Relaxed structures: F-43m GaAs(110) on P63/mmc K3P(10-10)

5 cells of GaAs(110) on 2 of K3P(10-10), with [001] along [1-210]; the film is strained by −0.1% and −0.2% in the plane and +0.2% along its normal. The learned potential PET-MAD placed the film on the substrate, for up to three pairs of terminations. DFT then relaxed up to 6 Å on each side of the interface, with the rest of the substrate held and the rest of the film rigid, and the same atoms of each slab alone.

The interface (60 As, 60 Ga, 60 K and 20 P atoms), relaxed in r2SCAN+rVV10:
200
Lattice="5.6418 0 0 0 19.934 0 0 0 64" pbc="T T F"
K 2.826 7.478 7.481
K 2.826 17.445 7.481
K 5.64 0.736 9.009
K 5.637 4.244 9
K 5.64 10.703 9.009
K 5.637 14.211 9
P 5.631 7.471 9.251
P 5.631 17.438 9.251
P 2.815 2.488 10.63
P 2.815 12.455 10.63
K 2.814 5.769 10.8
K 2.818 9.175 10.807
K 2.814 15.737 10.8
K 2.818 19.142 10.807
K 5.638 2.49 12.3
K 5.638 12.457 12.3
K 0 7.466 12.465
K 0 17.433 12.465
K 2.821 0.808 14.035
K 2.821 4.175 14.035
P 2.821 7.475 14.035
K 2.821 10.775 14.035
K 2.821 14.142 14.035
P 2.821 17.442 14.035
P 0 2.492 15.663
K 0 5.792 15.663
K 0 9.159 15.663
P 0 12.459 15.663
K 0 15.759 15.663
K 0 19.126 15.663
K 2.821 2.492 17.292
K 2.821 7.475 17.292
K 2.821 12.459 17.292
K 2.821 17.442 17.292
K 0 0.808 18.921
K 0 4.175 18.921
P 0 7.475 18.921
K 0 10.775 18.921
K 0 14.142 18.921
P 0 17.442 18.921
P 2.821 2.492 20.549
K 2.821 5.792 20.549
K 2.821 9.159 20.549
P 2.821 12.459 20.549
K 2.821 15.759 20.549
K 2.821 19.126 20.549
K 0 2.492 22.178
K 0 7.475 22.178
K 0 12.459 22.178
K 0 17.442 22.178
K 2.821 0.808 23.807
K 2.821 4.175 23.807
P 2.821 7.475 23.807
K 2.821 10.775 23.807
K 2.821 14.142 23.807
P 2.821 17.442 23.807
P 0 2.492 25.435
K 0 5.792 25.435
K 0 9.159 25.435
P 0 12.459 25.435
K 0 15.759 25.435
K 0 19.126 25.435
K 2.797 2.375 27.029
K 2.809 12.56 27.042
K 2.819 7.489 27.168
K 2.866 17.442 27.319
K 5.609 4.201 28.615
K 5.635 10.761 28.629
P 5.636 7.482 28.764
P 0.068 17.459 28.841
K 5.541 0.782 28.882
K 5.561 14.196 28.891
P 2.819 2.597 30.173
P 2.889 12.367 30.199
K 2.733 5.787 30.554
K 2.789 9.183 30.581
K 2.566 15.592 30.946
K 2.54 19.319 30.924
K 5.625 3.002 32.023
K 0.075 11.985 32.032
As 2.114 1.523 33.969
As 2.028 5.56 33.967
As 2.027 9.555 33.969
As 2.095 13.61 33.987
As 2.069 17.53 33.998
Ga 3.214 11.563 34.597
Ga 3.199 3.563 34.652
Ga 3.194 7.557 34.671
Ga 3.232 15.568 34.767
Ga 3.231 19.495 34.766
Ga 0.89 1.56 36.136
Ga 0.817 5.568 36.139
Ga 0.816 9.556 36.139
Ga 0.872 13.565 36.145
As 5.056 3.552 36.202
As 5.022 7.562 36.232
As 5.047 11.57 36.19
Ga 0.837 17.532 36.16
As 5.066 15.54 36.284
As 5.07 19.525 36.28
As 2.215 1.59 38.21
Ga 3.636 3.576 38.226
As 2.203 5.564 38.186
Ga 3.61 7.563 38.246
As 2.201 9.563 38.186
Ga 3.636 11.549 38.222
As 2.213 13.536 38.209
As 2.211 17.532 38.205
Ga 3.615 15.536 38.261
Ga 3.62 19.526 38.258
Ga 0.822 1.582 40.221
As 5.051 3.577 40.221
Ga 0.822 5.569 40.221
As 5.051 7.563 40.221
Ga 0.822 9.556 40.221
As 5.051 11.55 40.221
Ga 0.822 13.543 40.221
As 5.051 15.537 40.221
Ga 0.822 17.53 40.221
As 5.051 19.524 40.221
As 2.23 1.583 42.222
Ga 3.643 3.576 42.223
As 2.23 5.57 42.222
Ga 3.643 7.563 42.223
As 2.23 9.557 42.222
Ga 3.643 11.549 42.223
As 2.23 13.544 42.222
Ga 3.643 15.536 42.223
As 2.23 17.53 42.222
Ga 3.643 19.523 42.223
Ga 0.822 1.582 44.224
As 5.051 3.577 44.224
Ga 0.822 5.569 44.224
As 5.051 7.563 44.224
Ga 0.822 9.556 44.224
As 5.051 11.55 44.224
Ga 0.822 13.543 44.224
As 5.051 15.537 44.224
Ga 0.822 17.53 44.224
As 5.051 19.524 44.224
As 2.23 1.583 46.225
Ga 3.643 3.576 46.225
As 2.23 5.57 46.225
Ga 3.643 7.563 46.225
As 2.23 9.557 46.225
Ga 3.643 11.549 46.225
As 2.23 13.544 46.225
Ga 3.643 15.536 46.225
As 2.23 17.53 46.225
Ga 3.643 19.523 46.225
Ga 0.822 1.582 48.227
As 5.051 3.577 48.227
Ga 0.822 5.569 48.227
As 5.051 7.563 48.227
Ga 0.822 9.556 48.227
As 5.051 11.55 48.227
Ga 0.822 13.543 48.227
As 5.051 15.537 48.227
Ga 0.822 17.53 48.227
As 5.051 19.524 48.227
As 2.23 1.583 50.228
Ga 3.643 3.576 50.228
As 2.23 5.57 50.228
Ga 3.643 7.563 50.228
As 2.23 9.557 50.228
Ga 3.643 11.549 50.228
As 2.23 13.544 50.228
Ga 3.643 15.536 50.228
As 2.23 17.53 50.228
Ga 3.643 19.523 50.228
Ga 0.807 1.582 52.211
As 5.026 3.576 52.244
Ga 0.807 5.569 52.211
As 5.026 7.563 52.244
Ga 0.807 9.556 52.211
As 5.026 11.55 52.244
Ga 0.807 13.543 52.211
As 5.026 15.536 52.244
Ga 0.807 17.53 52.211
As 5.026 19.523 52.244
As 2.238 1.579 54.211
As 2.238 5.566 54.211
As 2.238 9.553 54.211
As 2.238 13.54 54.211
As 2.238 17.526 54.211
Ga 3.657 3.573 54.313
Ga 3.657 7.56 54.313
Ga 3.657 11.547 54.313
Ga 3.657 15.533 54.313
Ga 3.657 19.52 54.313
Ga 0.413 1.576 55.797
Ga 0.413 5.563 55.797
Ga 0.413 9.55 55.797
Ga 0.413 13.537 55.797
Ga 0.413 17.523 55.797
As 4.864 3.569 56.469
As 4.864 7.556 56.469
As 4.864 11.542 56.469
As 4.864 15.529 56.469
As 4.864 19.516 56.469

The strained slab of F-43m GaAs(110) alone (60 As and 60 Ga atoms), relaxed in r2SCAN+rVV10:
120
Lattice="5.6418 0 0 0 19.934 0 0 0 35.84" pbc="T T F"
As 2.022 1.582 6.677
As 2.02 5.569 6.676
As 2.021 9.555 6.676
As 2.02 13.54 6.675
As 2.02 17.528 6.676
Ga 3.212 3.577 7.348
Ga 3.212 7.563 7.348
Ga 3.213 11.549 7.346
Ga 3.211 15.535 7.348
Ga 3.213 19.522 7.347
Ga 0.815 1.586 8.833
Ga 0.815 5.572 8.832
Ga 0.816 9.559 8.832
Ga 0.815 13.546 8.832
Ga 0.815 17.532 8.832
As 5.037 3.579 8.933
As 5.037 7.566 8.933
As 5.037 11.552 8.932
As 5.036 15.539 8.934
As 5.037 19.526 8.933
As 2.187 1.589 10.901
Ga 3.61 3.582 10.934
As 2.187 5.576 10.901
Ga 3.61 7.569 10.934
As 2.187 9.562 10.901
Ga 3.61 11.556 10.933
As 2.186 13.549 10.9
Ga 3.609 15.542 10.934
As 2.187 17.536 10.9
Ga 3.61 19.529 10.934
Ga 0.801 1.588 12.917
As 5.031 3.582 12.917
Ga 0.801 5.575 12.917
As 5.031 7.569 12.917
Ga 0.801 9.562 12.917
As 5.031 11.556 12.917
Ga 0.801 13.549 12.917
As 5.031 15.543 12.917
Ga 0.801 17.536 12.917
As 5.031 19.53 12.917
As 2.21 1.589 14.918
Ga 3.622 3.582 14.918
As 2.21 5.576 14.918
Ga 3.622 7.569 14.918
As 2.21 9.563 14.918
Ga 3.622 11.555 14.918
As 2.21 13.549 14.918
Ga 3.622 15.542 14.918
As 2.21 17.536 14.918
Ga 3.622 19.529 14.918
Ga 0.801 1.588 16.92
As 5.031 3.582 16.92
Ga 0.801 5.575 16.92
As 5.031 7.569 16.92
Ga 0.801 9.562 16.92
As 5.031 11.556 16.92
Ga 0.801 13.549 16.92
As 5.031 15.543 16.92
Ga 0.801 17.536 16.92
As 5.031 19.53 16.92
As 2.21 1.589 18.921
Ga 3.622 3.582 18.921
As 2.21 5.576 18.921
Ga 3.622 7.569 18.921
As 2.21 9.563 18.921
Ga 3.622 11.555 18.921
As 2.21 13.549 18.921
Ga 3.622 15.542 18.921
As 2.21 17.536 18.921
Ga 3.622 19.529 18.921
Ga 0.801 1.588 20.922
As 5.031 3.582 20.922
Ga 0.801 5.575 20.922
As 5.031 7.569 20.922
Ga 0.801 9.562 20.922
As 5.031 11.556 20.922
Ga 0.801 13.549 20.922
As 5.031 15.543 20.922
Ga 0.801 17.536 20.922
As 5.031 19.53 20.922
As 2.21 1.589 22.924
Ga 3.622 3.582 22.924
As 2.21 5.576 22.924
Ga 3.622 7.569 22.924
As 2.21 9.563 22.924
Ga 3.622 11.555 22.924
As 2.21 13.549 22.924
Ga 3.622 15.542 22.924
As 2.21 17.536 22.924
Ga 3.622 19.529 22.924
Ga 0.787 1.588 24.907
As 5.006 3.582 24.94
Ga 0.787 5.575 24.907
As 5.006 7.569 24.94
Ga 0.787 9.562 24.907
As 5.006 11.556 24.94
Ga 0.787 13.549 24.907
As 5.006 15.542 24.94
Ga 0.787 17.535 24.907
As 5.006 19.529 24.94
As 2.218 1.585 26.906
As 2.218 5.572 26.906
As 2.218 9.559 26.906
As 2.218 13.546 26.906
As 2.218 17.532 26.906
Ga 3.637 3.579 27.008
Ga 3.637 7.566 27.008
Ga 3.637 11.553 27.008
Ga 3.637 15.539 27.008
Ga 3.637 19.526 27.008
Ga 0.393 1.582 28.493
Ga 0.393 5.569 28.493
Ga 0.393 9.556 28.493
Ga 0.393 13.543 28.493
Ga 0.393 17.529 28.493
As 4.844 3.575 29.165
As 4.844 7.561 29.165
As 4.844 11.548 29.165
As 4.844 15.535 29.165
As 4.844 19.522 29.165
